Relaxed point defects in DyCuO2 (P63/mmc)

Each is one defect in a periodic cell, named by the atoms that it adds and removes. Nearby atoms may have rearranged, and its site needn't be the most stable one. Unless it was free, the lattice is the bulk crystal's, which may come from another functional.

O in place of one Dy atom (Cu18Dy17O37, charge -2, atomic moments summing to 1 μB), loosely relaxed in r2SCAN:
72
Lattice="10.5885 0 0 5.2942 9.1699 0 0 0 11.3311" pbc="T T T"
Dy 8.881 3.034 0.009
Dy 5.325 3.075 0.011
Dy 10.623 6.134 0.013
Dy 7.07 6.174 0.002
O 14.465 8.354 0.56
O 8.86 5.116 0.994
O 12.375 5.079 0.984
O 10.584 8.179 0.986
O 7.073 2.033 1.071
O 3.56 2.055 1.066
O 10.625 2.351 1.116
O 5.3 5.112 1.068
O 7.348 8.026 1.115
O 13.348 7.707 1.368
Cu 8.866 5.125 2.788
Cu 12.406 5.119 2.788
Cu 10.63 8.184 2.79
Cu 3.591 2.074 2.865
Cu 7.029 2.063 2.867
Cu 10.643 2.212 2.863
Cu 5.314 5.064 2.864
Cu 7.238 8.106 2.862
Cu 13.743 7.928 3.076
O 8.848 5.11 4.603
O 12.431 5.111 4.615
O 10.641 8.209 4.616
O 3.594 2.076 4.677
O 7.067 2.063 4.68
O 10.637 2.059 4.659
O 5.323 5.089 4.679
O 7.102 8.181 4.658
O 14.17 8.18 4.774
Dy 3.579 0.025 5.643
Dy 1.811 3.088 5.646
Dy 8.859 3.091 5.631
Dy 7.106 6.126 5.634
Dy 10.632 6.137 5.554
Dy 0.059 0.035 5.659
Dy 7.086 0.033 5.71
Dy 5.338 3.082 5.723
Dy 3.574 6.119 5.712
O 1.816 1.049 6.629
O 8.886 1.068 6.61
O 10.623 4.129 6.625
O 8.889 7.137 6.622
O 12.347 7.128 6.635
O 5.368 7.166 6.609
O 5.317 1.03 6.704
O 3.553 4.089 6.706
O 7.125 4.112 6.705
Cu 1.949 1.126 8.422
Cu 8.652 1.232 8.377
Cu 10.593 4.136 8.447
Cu 5.391 6.903 8.378
Cu 8.882 7.102 8.443
Cu 12.31 7.109 8.444
Cu 5.319 1.059 8.518
Cu 3.577 4.07 8.521
Cu 7.107 4.089 8.536
O 8.483 1.308 10.106
O 5.374 6.7 10.105
O 2.048 1.183 10.17
O 10.605 4.11 10.245
O 8.864 7.13 10.241
O 12.34 7.126 10.231
O 5.32 1.059 10.314
O 3.577 4.079 10.317
O 7.079 4.085 10.343
Dy 3.496 0.014 11.303
Dy 7.127 0.024 11.253
Dy 1.76 3.021 11.304
Dy 3.586 6.163 11.253

O in place of one Dy atom (Cu18Dy17O37, charge -4, atomic moments summing to 1 μB), loosely relaxed in r2SCAN:
72
Lattice="10.5885 0 0 5.2942 9.1699 0 0 0 11.3311" pbc="T T T"
Dy 3.467 0.05 0.06
Dy 8.855 3.038 0.087
Dy 3.602 6.217 0.313
O 3.562 2.133 1.038
O 6.998 2.053 1.008
O 5.452 5.022 1.007
O 12.29 5.117 0.956
O 8.832 5.17 0.978
O 10.626 8.184 0.966
O 13.864 8.251 1.035
O 10.655 2.397 1.113
O 7.32 7.975 1.103
Cu 6.965 2.051 2.808
Cu 3.587 2.166 2.839
Cu 5.395 5.005 2.831
Cu 12.246 5.044 2.786
Cu 8.827 5.203 2.791
Cu 10.66 8.158 2.776
Cu 13.973 8.177 2.819
Cu 10.688 2.253 2.873
O 3.768 6.216 2.892
Cu 7.193 8.035 2.865
O 7.005 2.028 4.63
O 12.269 5.001 4.626
O 8.814 5.175 4.617
O 10.669 8.163 4.598
O 14.145 8.349 4.649
O 10.687 2.012 4.671
O 3.569 2.135 4.656
O 5.502 4.982 4.675
O 7.016 8.121 4.667
Dy 3.589 6.128 5.169
Dy 8.856 3.07 5.441
Dy 3.545 0.015 5.462
Dy 10.629 6.122 5.628
Dy 0.022 0.007 5.743
Dy 7.093 0.007 5.722
Dy 1.794 3.088 5.762
Dy 5.324 3.076 5.789
Dy 7.081 6.122 5.774
O 1.857 0.988 6.619
O 5.248 0.968 6.64
O 8.851 1.118 6.598
O 10.531 4.088 6.641
O 3.559 4.205 6.617
O 5.219 7.091 6.581
O 12.445 7.083 6.558
O 8.894 7.213 6.622
O 7.191 4.03 6.661
Cu 2.007 1.096 8.415
Cu 8.68 1.242 8.384
Cu 5.155 6.878 8.4
Cu 12.461 7.057 8.391
Cu 8.906 7.232 8.432
Cu 5.21 0.992 8.452
Cu 7.181 4.03 8.469
Cu 10.514 4.112 8.453
Cu 3.57 4.269 8.453
O 8.55 1.318 10.136
O 2.076 1.19 10.175
O 10.551 4.114 10.245
O 5.187 6.774 10.181
O 12.395 7.111 10.205
O 8.856 7.214 10.221
O 5.243 1.044 10.25
O 7.116 4.093 10.262
O 3.537 4.18 10.279
Dy 7.123 0.031 11.14
Dy 5.302 3.105 11.191
Dy 12.338 3.063 11.234
Dy 7.029 6.201 11.193
Dy 10.606 6.158 11.274

O in place of one Cu atom (Cu17Dy18O37, charge -1), loosely relaxed in r2SCAN:
72
Lattice="10.5885 0 0 5.2942 9.1699 0 0 0 11.3311" pbc="T T T"
Dy 10.592 6.087 0.015
Dy 8.816 9.161 0.016
Dy 10.558 0.015 0.211
Dy 8.837 2.998 0.207
O 6.93 1.99 1.03
O 3.538 2.052 0.977
O 5.289 5.072 0.977
O 12.383 5.069 0.979
O 14.027 8.035 1.035
O 10.599 8.139 1.01
O 10.818 2.152 1.116
O 8.813 5.119 1.064
O 7.089 8.104 1.065
O 9.649 1.484 1.731
Cu 6.939 1.989 2.847
Cu 3.595 2.06 2.793
Cu 5.335 5.099 2.796
Cu 12.41 5.127 2.795
Cu 10.625 8.161 2.819
Cu 8.771 5.215 2.871
Cu 7.134 8.035 2.874
Cu 14.018 8.058 2.853
O 3.538 2.042 4.61
O 5.344 5.121 4.619
O 12.359 5.103 4.611
O 10.605 8.161 4.63
O 7.081 2.039 4.651
O 8.807 5.117 4.677
O 7.068 8.128 4.679
O 14.129 8.171 4.655
O 10.602 2.047 4.769
Dy 3.539 0.008 5.644
Dy 10.601 0.059 5.645
Dy 8.88 3.041 5.644
Dy 12.325 3.043 5.625
Dy 5.312 3.069 5.632
Dy 3.55 6.122 5.63
Dy 10.598 6.119 5.647
Dy 7.074 0.009 5.675
Dy 7.069 6.12 5.759
O 3.559 4.093 6.645
O 1.818 1.015 6.721
O 5.294 1.033 6.653
O 8.81 1.011 6.728
O 7.054 4.063 6.722
O 10.608 4.127 6.722
O 5.28 7.136 6.721
O 12.366 7.124 6.652
O 8.863 7.157 6.711
Cu 3.568 4.086 8.448
Cu 1.776 0.973 8.536
Cu 5.273 0.983 8.459
Cu 8.852 1.011 8.544
Cu 7.108 4.039 8.537
Cu 10.553 4.106 8.538
Cu 8.864 7.147 8.523
Cu 12.328 7.101 8.459
Cu 5.29 7.19 8.536
O 1.735 0.961 10.348
O 5.278 0.975 10.27
O 3.535 4.061 10.253
O 10.538 4.055 10.348
O 8.833 7.12 10.332
O 12.326 7.11 10.269
O 8.87 1.026 10.362
O 7.132 4.028 10.352
O 5.301 7.195 10.353
Dy 1.798 3.059 11.223
Dy 5.307 3.037 11.27
Dy 3.533 6.106 11.275
Dy 7.057 6.096 11.305
Dy 12.359 9.154 11.307

O in place of one Cu atom (Cu17Dy18O37, charge -3), loosely relaxed in r2SCAN:
72
Lattice="10.5885 0 0 5.2942 9.1699 0 0 0 11.3311" pbc="T T T"
Dy 5.299 3.094 0.102
Dy 10.594 6.142 0.172
Dy 10.592 0.07 0.653
O 3.516 2.036 1.039
O 7.083 2.04 1.034
O 10.591 2.223 0.978
O 8.768 5.114 1.021
O 12.422 5.118 1.022
O 5.298 5.18 1.002
O 7.239 8.08 0.968
O 13.949 8.075 0.963
O 10.592 8.238 1.013
Cu 7.018 2.027 2.845
Cu 5.293 5.203 2.82
Cu 8.7 5.214 2.836
Cu 12.491 5.227 2.838
Cu 7.24 8.026 2.815
Cu 13.954 8.009 2.81
Cu 10.586 8.237 2.833
O 5.296 9.011 2.827
Cu 3.57 2.013 2.851
O 5.289 5.175 4.64
O 3.498 2.048 4.661
O 7.082 2.054 4.655
O 10.585 2.226 4.711
O 8.767 5.103 4.65
O 12.405 5.106 4.652
O 7.24 8.09 4.664
O 13.935 8.086 4.66
O 10.583 8.239 4.654
Dy 10.585 0.075 5.004
Dy 10.586 6.141 5.498
Dy 5.29 3.105 5.576
Dy 7.075 0.032 5.747
Dy 8.88 3.051 5.719
Dy 12.292 3.054 5.714
Dy 7.056 6.164 5.748
Dy 3.51 0.03 5.761
Dy 14.116 6.165 5.756
O 5.294 7.245 6.627
O 1.734 1.016 6.69
O 8.843 1.014 6.689
O 5.295 1.115 6.697
O 3.57 4.082 6.701
O 7.01 4.084 6.699
O 10.587 4.217 6.714
O 8.9 7.12 6.696
O 12.269 7.127 6.694
Cu 1.679 0.981 8.519
Cu 8.906 0.98 8.517
Cu 5.297 1.14 8.499
Cu 3.589 4.053 8.504
Cu 6.991 4.058 8.504
Cu 10.597 4.261 8.516
Cu 8.951 7.095 8.493
Cu 12.222 7.098 8.491
Cu 5.302 7.295 8.456
O 1.735 1.021 10.346
O 8.862 1.018 10.344
O 5.299 1.113 10.3
O 3.574 4.062 10.308
O 7.021 4.066 10.307
O 10.597 4.202 10.317
O 8.916 7.119 10.292
O 12.27 7.122 10.289
O 5.302 7.218 10.287
Dy 3.521 0.028 11.242
Dy 7.077 0.029 11.246
Dy 7.058 6.161 11.217
Dy 14.13 6.16 11.207
Dy 8.881 3.054 11.313
Dy 12.307 3.055 11.323

O in place of one Cu atom (Cu17Dy18O37, charge -2, atomic moments summing to 0.9 μB), relaxed in r2SCAN:
72
Lattice="10.5885 0 0 5.2942 9.1699 0 0 0 11.3311" pbc="T T T"
Dy 5.297 3.104 0.103
Dy 10.592 6.144 0.157
Dy 10.591 0.062 0.523
O 3.509 2.038 1.022
O 7.084 2.04 1.022
O 10.591 2.186 0.975
O 8.767 5.117 1.025
O 12.416 5.118 1.024
O 5.296 5.19 1.013
O 7.235 8.099 0.995
O 13.947 8.097 0.992
O 10.59 8.244 1.018
Cu 3.572 2.021 2.834
Cu 7.017 2.028 2.833
Cu 5.295 5.192 2.833
Cu 8.721 5.189 2.834
Cu 12.46 5.197 2.833
Cu 7.15 8.098 2.834
Cu 14.031 8.094 2.832
Cu 10.588 8.263 2.835
O 5.294 8.817 2.833
O 3.505 2.039 4.645
O 7.082 2.041 4.644
O 8.764 5.118 4.643
O 12.412 5.119 4.642
O 10.587 2.188 4.691
O 5.293 5.192 4.653
O 7.233 8.1 4.673
O 13.944 8.1 4.672
O 10.587 8.245 4.65
Dy 10.589 0.064 5.143
Dy 10.588 6.146 5.511
Dy 5.294 3.105 5.563
Dy 8.879 3.05 5.688
Dy 12.298 3.05 5.685
Dy 3.521 0.038 5.77
Dy 7.066 0.039 5.768
Dy 7.057 6.159 5.78
Dy 14.12 6.158 5.782
O 1.713 1.004 6.67
O 8.876 1.002 6.67
O 5.294 1.122 6.698
O 3.567 4.075 6.692
O 7.021 4.076 6.693
O 10.589 4.2 6.692
O 8.903 7.126 6.701
O 12.275 7.128 6.7
O 5.294 7.268 6.666
Cu 1.66 0.966 8.499
Cu 8.931 0.965 8.5
Cu 5.296 1.145 8.499
Cu 3.585 4.056 8.498
Cu 7.002 4.057 8.499
Cu 10.594 4.238 8.5
Cu 8.946 7.1 8.5
Cu 12.23 7.097 8.498
Cu 5.298 7.345 8.498
O 1.716 1.002 10.328
O 8.878 1.001 10.329
O 5.296 1.12 10.3
O 3.569 4.072 10.304
O 7.024 4.075 10.305
O 10.592 4.199 10.307
O 8.905 7.124 10.299
O 12.277 7.126 10.297
O 5.298 7.266 10.33
Dy 3.524 0.036 11.229
Dy 7.069 0.037 11.23
Dy 7.06 6.158 11.218
Dy 14.123 6.156 11.212
Dy 8.882 3.049 11.311
Dy 12.301 3.049 11.312

Dy in place of one O atom (Cu18Dy19O35, charge +1), loosely relaxed in r2SCAN:
72
Lattice="10.5885 0 0 5.2942 9.1699 0 0 0 11.3311" pbc="T T T"
Dy 8.764 2.984 0.009
Dy 7.08 6.029 0.044
Dy 8.844 9.112 0.031
Dy 12.375 9.09 0.026
Dy 3.558 6.061 0.202
O 14.177 8.182 0.941
O 3.587 2.006 0.975
O 6.998 1.985 0.981
O 5.382 4.956 0.961
O 10.599 8.05 1.045
O 7.04 8.086 0.967
O 12.036 4.883 1.271
O 8.956 4.966 1.259
Cu 10.634 1.691 2.317
Cu 3.534 2.109 2.79
Cu 7.048 2.13 2.793
Cu 5.231 5.282 2.799
Cu 13.283 5.401 2.817
Cu 14.236 7.591 2.786
Cu 7.015 7.998 2.783
Cu 7.737 5.212 2.855
Cu 10.595 8.087 2.864
Dy 10.55 4.359 2.967
O 10.577 2.412 4.317
O 8.966 5.099 4.481
O 12.048 5.057 4.486
O 3.523 2.112 4.615
O 7.048 2.102 4.616
O 7.068 8.199 4.589
O 14.128 8.297 4.589
O 5.384 5.106 4.657
O 10.593 8.123 4.677
Dy 14.117 6.177 5.417
Dy 7.083 0.037 5.612
Dy 10.58 0.019 5.593
Dy 3.534 0.056 5.608
Dy 7.07 6.166 5.633
Dy 5.29 3.115 5.688
Dy 8.81 3.079 5.682
Dy 12.351 3.099 5.698
Dy 10.6 6.183 5.909
O 5.294 1.047 6.647
O 1.728 1.064 6.637
O 8.877 1.072 6.644
O 3.484 4.2 6.621
O 5.285 7.197 6.604
O 7.105 4.149 6.66
O 10.567 4.071 6.742
O 8.783 7.205 6.72
O 12.432 7.159 6.7
Cu 5.282 7.075 8.441
Cu 1.724 1.046 8.465
Cu 5.291 0.958 8.454
Cu 8.9 1.066 8.465
Cu 10.553 3.938 8.548
Cu 7.186 4.101 8.465
Cu 3.437 4.191 8.452
Cu 8.775 7.123 8.534
Cu 12.458 7.062 8.532
O 5.3 0.909 10.266
O 1.769 0.999 10.297
O 8.849 1.014 10.29
O 7.15 4.025 10.28
O 3.46 4.085 10.294
O 5.305 6.963 10.276
O 8.823 7.055 10.342
O 10.569 3.924 10.366
O 12.397 7.007 10.359
Dy 5.295 9.003 11.141
Dy 5.298 2.999 11.188
Dy 10.6 6.045 11.232
Dy 1.825 3.009 11.307

Dy in place of one O atom (Cu18Dy19O35, charge +3), loosely relaxed in r2SCAN:
72
Lattice="10.5885 0 0 5.2942 9.1699 0 0 0 11.3311" pbc="T T T"
Dy 12.352 9.081 0.001
O 3.558 1.944 0.996
O 7.037 1.947 0.998
O 5.297 4.995 0.996
O 7.038 8.031 0.986
O 10.59 8.034 1.02
O 14.142 8.03 0.986
O 8.979 4.959 1.242
O 12.21 4.97 1.232
Cu 10.6 1.668 2.347
Cu 3.495 2.015 2.805
Cu 7.095 2.018 2.806
Cu 5.299 5.176 2.796
Cu 8.072 5.618 2.83
Cu 13.091 5.621 2.831
Cu 7.045 8.012 2.792
Cu 14.13 8.009 2.792
Cu 10.59 8.073 2.839
Dy 10.584 4.319 2.989
O 10.586 2.444 4.328
O 9.002 5.119 4.483
O 12.173 5.123 4.483
O 3.496 2.103 4.619
O 7.088 2.103 4.62
O 5.292 5.158 4.606
O 7.059 8.186 4.589
O 14.113 8.185 4.589
O 10.586 8.142 4.657
Dy 10.586 0.034 5.572
Dy 3.532 0.061 5.624
Dy 7.055 0.059 5.622
Dy 5.292 3.095 5.626
Dy 8.813 3.097 5.737
Dy 12.362 3.098 5.735
Dy 7.048 6.171 5.667
Dy 14.127 6.173 5.67
Dy 10.588 6.214 5.897
O 1.7 1.057 6.625
O 5.294 1.062 6.64
O 8.886 1.055 6.626
O 3.521 4.152 6.65
O 7.064 4.152 6.649
O 5.295 7.222 6.636
O 10.587 4.109 6.734
O 8.768 7.2 6.696
O 12.407 7.199 6.695
Cu 1.675 1.027 8.457
Cu 5.297 0.969 8.453
Cu 8.914 1.02 8.458
Cu 10.589 3.965 8.544
Cu 3.48 4.069 8.467
Cu 7.108 4.068 8.466
Cu 5.301 7.102 8.46
Cu 8.766 7.102 8.505
Cu 12.41 7.103 8.505
O 5.298 0.904 10.272
O 1.732 0.965 10.294
O 8.861 0.961 10.295
O 3.484 3.981 10.294
O 7.106 3.98 10.292
O 5.298 6.974 10.279
O 8.809 7.019 10.314
O 12.373 7.024 10.313
O 10.592 3.918 10.371
Dy 10.592 6.041 11.219
Dy 5.299 9.002 11.201
Dy 5.298 2.944 11.28
Dy 1.818 2.96 11.309
Dy 8.775 2.959 11.302
Dy 3.534 6.01 11.302
Dy 7.064 6.008 11.311
Dy 8.83 9.08 11.325

Dy in place of one O atom (Cu18Dy19O35, charge +5), loosely relaxed in r2SCAN:
72
Lattice="10.5885 0 0 5.2942 9.1699 0 0 0 11.3311" pbc="T T T"
Dy 8.828 9.152 0.036
Dy 12.351 9.151 0.038
Dy 3.521 6.092 0.138
Dy 7.075 6.093 0.139
O 3.518 2.078 0.969
O 7.073 2.078 0.97
O 10.588 8.062 1.041
O 6.954 8.194 0.996
O 14.225 8.193 0.997
O 5.297 5.004 1.051
O 8.98 4.906 1.213
O 12.197 4.908 1.216
Cu 3.553 2.194 2.784
Cu 7.029 2.198 2.785
Cu 2.783 4.651 2.824
Cu 7.809 4.653 2.826
Cu 5.297 4.961 2.836
Cu 6.813 8.314 2.8
Cu 14.368 8.311 2.802
Cu 10.586 8.08 2.856
Dy 10.586 4.626 2.956
Cu 10.588 1.069 3.132
O 10.583 2.69 4.016
O 8.939 5.138 4.435
O 12.239 5.14 4.429
O 3.553 2.082 4.592
O 7.033 2.082 4.592
O 5.295 5.074 4.61
O 6.965 8.213 4.608
O 14.213 8.212 4.61
O 10.587 8.087 4.665
Dy 3.523 0.037 5.599
Dy 7.066 0.035 5.597
Dy 1.78 3.082 5.619
Dy 8.81 3.079 5.618
Dy 7.088 6.121 5.563
Dy 14.091 6.121 5.563
Dy 5.294 3.062 5.741
Dy 10.591 6.207 5.968
Dy 5.295 9.012 5.958
O 5.296 0.997 6.648
O 1.731 1.093 6.633
O 8.857 1.088 6.633
O 10.59 4.048 6.646
O 3.463 4.135 6.623
O 7.127 4.134 6.621
O 5.295 6.983 6.692
O 8.741 7.175 6.706
O 12.439 7.174 6.708
Cu 3.492 4.206 8.442
Cu 7.103 4.208 8.439
Cu 5.294 0.956 8.464
Cu 1.732 1.124 8.459
Cu 8.857 1.106 8.459
Cu 10.589 3.956 8.463
Cu 5.294 6.862 8.501
Cu 8.7 7.101 8.532
Cu 12.479 7.104 8.535
O 5.295 0.948 10.293
O 1.737 1.041 10.296
O 8.85 1.034 10.295
O 10.591 3.98 10.302
O 3.549 4.165 10.264
O 7.041 4.165 10.261
O 5.296 6.918 10.319
O 8.763 7.085 10.359
O 12.42 7.084 10.361
Dy 5.296 8.959 10.975
Dy 1.909 3.106 11.088
Dy 8.682 3.105 11.085
Dy 10.591 6.118 11.147
Dy 5.297 3.019 11.217

Dy in place of one O atom (Cu18Dy19O35, charge +2, atomic moments summing to 0.7 μB), loosely relaxed in r2SCAN:
72
Lattice="10.5885 0 0 5.2942 9.1699 0 0 0 11.3311" pbc="T T T"
Dy 7.067 6.025 0.014
Dy 8.836 9.1 0.032
Dy 12.355 9.091 0.004
Dy 3.541 6.033 0.13
O 3.576 1.991 0.977
O 7.005 1.973 0.978
O 5.349 4.963 0.978
O 10.597 8.046 1.042
O 7.034 8.064 0.971
O 14.156 8.122 0.961
O 8.968 4.963 1.246
O 12.109 4.93 1.271
Cu 10.632 1.697 2.326
Cu 3.519 2.082 2.788
Cu 7.052 2.084 2.79
Cu 5.294 5.172 2.793
Cu 7.844 5.245 2.85
Cu 13.259 5.509 2.831
Cu 7.024 8.016 2.784
Cu 14.151 7.957 2.788
Cu 10.602 8.092 2.861
Dy 10.583 4.371 2.974
O 10.589 2.453 4.304
O 8.983 5.109 4.491
O 12.108 5.095 4.482
O 3.516 2.105 4.609
O 7.06 2.09 4.613
O 5.353 5.118 4.622
O 7.056 8.188 4.591
O 14.128 8.246 4.6
O 10.597 8.123 4.677
Dy 14.113 6.158 5.508
Dy 0.004 0.004 5.626
Dy 7.067 0.045 5.63
Dy 3.532 0.051 5.6
Dy 7.071 6.162 5.641
Dy 5.292 3.095 5.666
Dy 8.816 3.08 5.687
Dy 12.355 3.091 5.702
Dy 10.597 6.192 5.918
O 5.29 1.046 6.646
O 1.725 1.061 6.634
O 8.88 1.066 6.639
O 7.087 4.145 6.643
O 3.5 4.176 6.628
O 5.283 7.18 6.613
O 10.579 4.078 6.738
O 8.776 7.201 6.717
O 12.435 7.167 6.708
Cu 5.284 7.07 8.445
Cu 1.72 1.044 8.464
Cu 5.288 0.959 8.455
Cu 8.889 1.06 8.464
Cu 10.581 3.953 8.547
Cu 3.448 4.13 8.454
Cu 7.128 4.099 8.455
Cu 8.77 7.116 8.531
Cu 12.457 7.076 8.532
O 5.291 0.902 10.269
O 1.753 0.987 10.299
O 8.852 0.993 10.295
O 7.127 4.016 10.277
O 3.463 4.055 10.292
O 5.286 6.962 10.276
O 8.814 7.044 10.339
O 12.395 7.01 10.35
O 10.579 3.926 10.37
Dy 5.295 2.976 11.203
Dy 10.594 6.048 11.226
Dy 5.299 9.001 11.16
Dy 1.819 2.991 11.308
Dy 8.765 2.98 11.323

Dy in place of one O atom (Cu18Dy19O35, charge +4, atomic moments summing to 0.6 μB), relaxed in r2SCAN:
72
Lattice="10.5885 0 0 5.2942 9.1699 0 0 0 11.3311" pbc="T T T"
Dy 8.829 9.114 0.022
Dy 12.351 9.114 0.025
Dy 3.522 6.063 0.064
Dy 7.072 6.062 0.07
O 3.555 2.018 0.979
O 7.037 2.021 0.978
O 5.295 4.991 1.004
O 7.008 8.113 0.986
O 10.589 8.05 1.037
O 14.171 8.113 0.989
O 8.97 4.908 1.253
O 12.204 4.91 1.253
Cu 10.629 1.381 2.704
Cu 3.499 2.172 2.79
Cu 7.093 2.18 2.788
Cu 2.779 4.671 2.847
Cu 5.296 4.984 2.793
Cu 6.83 8.337 2.785
Cu 14.361 8.35 2.786
Cu 7.811 4.69 2.851
Cu 10.587 8.087 2.851
Dy 10.588 4.444 2.978
O 10.589 2.561 4.224
O 12.211 5.112 4.447
O 8.964 5.11 4.454
O 3.525 2.118 4.605
O 7.06 2.121 4.604
O 5.294 5.116 4.578
O 7.01 8.238 4.593
O 14.167 8.243 4.593
O 10.585 8.126 4.66
Dy 3.529 0.058 5.6
Dy 7.058 0.059 5.596
Dy 7.081 6.172 5.567
Dy 14.094 6.172 5.56
Dy 5.294 3.097 5.71
Dy 8.809 3.101 5.707
Dy 12.367 3.103 5.709
Dy 5.294 9.113 5.776
Dy 10.587 6.221 5.919
O 5.294 1.044 6.649
O 1.732 1.084 6.633
O 8.853 1.082 6.634
O 3.495 4.189 6.63
O 7.092 4.187 6.631
O 5.293 7.107 6.631
O 10.587 4.098 6.719
O 8.755 7.192 6.701
O 12.422 7.191 6.695
Cu 3.464 4.197 8.45
Cu 7.125 4.197 8.45
Cu 5.294 0.957 8.463
Cu 1.707 1.053 8.457
Cu 8.875 1.051 8.457
Cu 10.587 3.979 8.536
Cu 5.293 7.014 8.453
Cu 8.744 7.1 8.526
Cu 12.434 7.099 8.52
O 5.296 0.919 10.284
O 1.737 0.999 10.292
O 8.85 0.996 10.292
O 3.494 4.087 10.274
O 7.091 4.086 10.273
O 5.296 6.961 10.285
O 8.799 7.043 10.348
O 12.383 7.044 10.343
O 10.59 3.949 10.365
Dy 5.295 8.986 11.111
Dy 1.865 3.027 11.204
Dy 5.295 2.986 11.199
Dy 8.724 3.028 11.198
Dy 10.591 6.072 11.218

Dy in place of one Cu atom (Cu17Dy19O36, charge +1, atomic moments summing to 0.8 μB), loosely relaxed in r2SCAN:
72
Lattice="10.5885 0 0 5.2942 9.1699 0 0 0 11.3311" pbc="T T T"
Dy 3.512 0.019 0.039
Dy 7.036 0.016 0.043
Dy 8.838 3.058 0.126
Dy 7.052 6.105 0.143
Dy 14.114 6.128 0.061
O 3.506 2.088 1.041
O 6.999 2.067 1.03
O 5.254 5.044 1.016
O 8.897 5.099 1.018
O 12.305 5.123 1.019
O 10.564 8.13 1.02
O 14.184 8.223 1.021
O 10.667 1.917 1.094
O 6.898 8.479 1.212
Dy 0.907 0.866 2.829
Cu 3.569 2.134 2.832
Cu 6.938 2.078 2.831
Cu 12.306 5.143 2.833
Cu 5.546 5.231 2.833
Cu 8.618 5.338 2.833
Cu 7.102 7.275 2.834
Cu 10.526 8.09 2.832
Cu 14.205 8.207 2.833
O 6.897 8.481 4.453
O 10.67 1.916 4.568
O 3.504 2.087 4.623
O 6.998 2.067 4.633
O 8.896 5.099 4.649
O 12.304 5.123 4.647
O 10.563 8.13 4.644
O 14.183 8.222 4.645
O 5.253 5.045 4.65
Dy 8.839 3.057 5.537
Dy 7.051 6.106 5.523
Dy 3.513 0.019 5.627
Dy 7.035 0.016 5.621
Dy 14.113 6.128 5.605
Dy 12.334 3.101 5.704
Dy 5.302 3.091 5.774
Dy 10.564 6.134 5.763
Dy 10.562 0.019 5.968
O 5.263 1.003 6.679
O 1.819 1.064 6.707
O 8.745 1.092 6.69
O 10.548 4.041 6.684
O 3.499 4.119 6.691
O 7.116 4.12 6.661
O 5.323 7.076 6.682
O 8.723 7.185 6.665
O 12.383 7.172 6.683
Cu 5.249 0.988 8.497
Cu 1.87 1.073 8.498
Cu 8.715 1.129 8.498
Cu 10.527 4.025 8.498
Cu 3.493 4.119 8.498
Cu 7.145 4.14 8.497
Cu 5.353 7.029 8.498
Cu 8.683 7.185 8.499
Cu 12.394 7.175 8.499
O 5.263 1.002 10.316
O 1.819 1.064 10.289
O 8.746 1.092 10.305
O 10.549 4.041 10.311
O 3.498 4.12 10.306
O 7.116 4.121 10.333
O 5.324 7.075 10.314
O 8.723 7.184 10.333
O 12.384 7.172 10.314
Dy 10.564 0.018 11.029
Dy 5.303 3.092 11.221
Dy 10.564 6.132 11.234
Dy 12.335 3.099 11.293

Cu in place of one O atom (Cu19Dy18O35, charge +1), relaxed in r2SCAN:
72
Lattice="10.5885 0 0 5.2942 9.1699 0 0 0 11.3311" pbc="T T T"
Dy 10.541 6.093 0.012
Dy 1.791 3.075 0.073
O 7.009 2.008 0.977
O 5.251 5.07 0.993
O 8.759 5.058 0.976
O 7.006 8.117 0.979
O 10.559 8.144 0.986
O 14.055 8.118 0.979
O 3.533 2.007 1.064
O 12.321 5.108 1.067
Cu 9.43 1.43 2.209
Cu 7.105 2.015 2.789
Cu 8.82 5.049 2.792
Cu 5.281 5.06 2.801
Cu 7.038 8.214 2.794
Cu 10.563 8.165 2.799
Cu 14.116 8.234 2.789
Cu 3.358 2.082 2.877
Cu 11.365 2.351 2.878
Cu 12.301 4.906 2.88
O 7.088 2.054 4.596
O 5.305 5.1 4.607
O 8.859 5.105 4.605
O 7.085 8.19 4.609
O 10.601 8.169 4.611
O 14.144 8.183 4.599
O 3.491 2.083 4.683
O 10.709 2.1 4.71
O 12.368 5.044 4.688
Dy 0.037 0.041 5.637
Dy 7.079 0.017 5.649
Dy 8.88 3.072 5.623
Dy 3.554 6.133 5.637
Dy 7.08 6.133 5.613
Dy 3.547 0.015 5.662
Dy 5.319 3.077 5.65
Dy 10.603 6.129 5.652
Dy 1.788 3.077 5.865
O 7.087 4.098 6.639
O 5.318 7.146 6.647
O 5.319 1.044 6.654
O 8.844 1.039 6.654
O 3.619 4.138 6.734
O 8.832 7.14 6.662
O 12.379 7.149 6.65
O 1.8 0.981 6.755
O 10.563 4.13 6.753
Cu 7.018 4.091 8.447
Cu 5.258 1.037 8.461
Cu 8.866 1.046 8.463
Cu 3.554 4.107 8.539
Cu 5.264 7.102 8.455
Cu 8.797 7.114 8.474
Cu 12.331 7.095 8.459
Cu 1.714 1.036 8.56
Cu 10.567 4.032 8.56
O 5.23 1.009 10.278
O 8.831 1.023 10.291
O 6.98 4.06 10.263
O 5.235 7.089 10.275
O 8.788 7.111 10.293
O 12.301 7.081 10.278
O 1.668 1.067 10.389
O 3.458 4.036 10.35
O 10.582 3.979 10.389
Dy 8.697 3.092 11.198
Dy 5.256 9.057 11.234
Dy 12.302 9.14 11.246
Dy 5.243 3.033 11.322
Dy 7.019 6.095 11.326
Dy 14.064 6.084 11.326
Dy 8.779 9.146 11.326
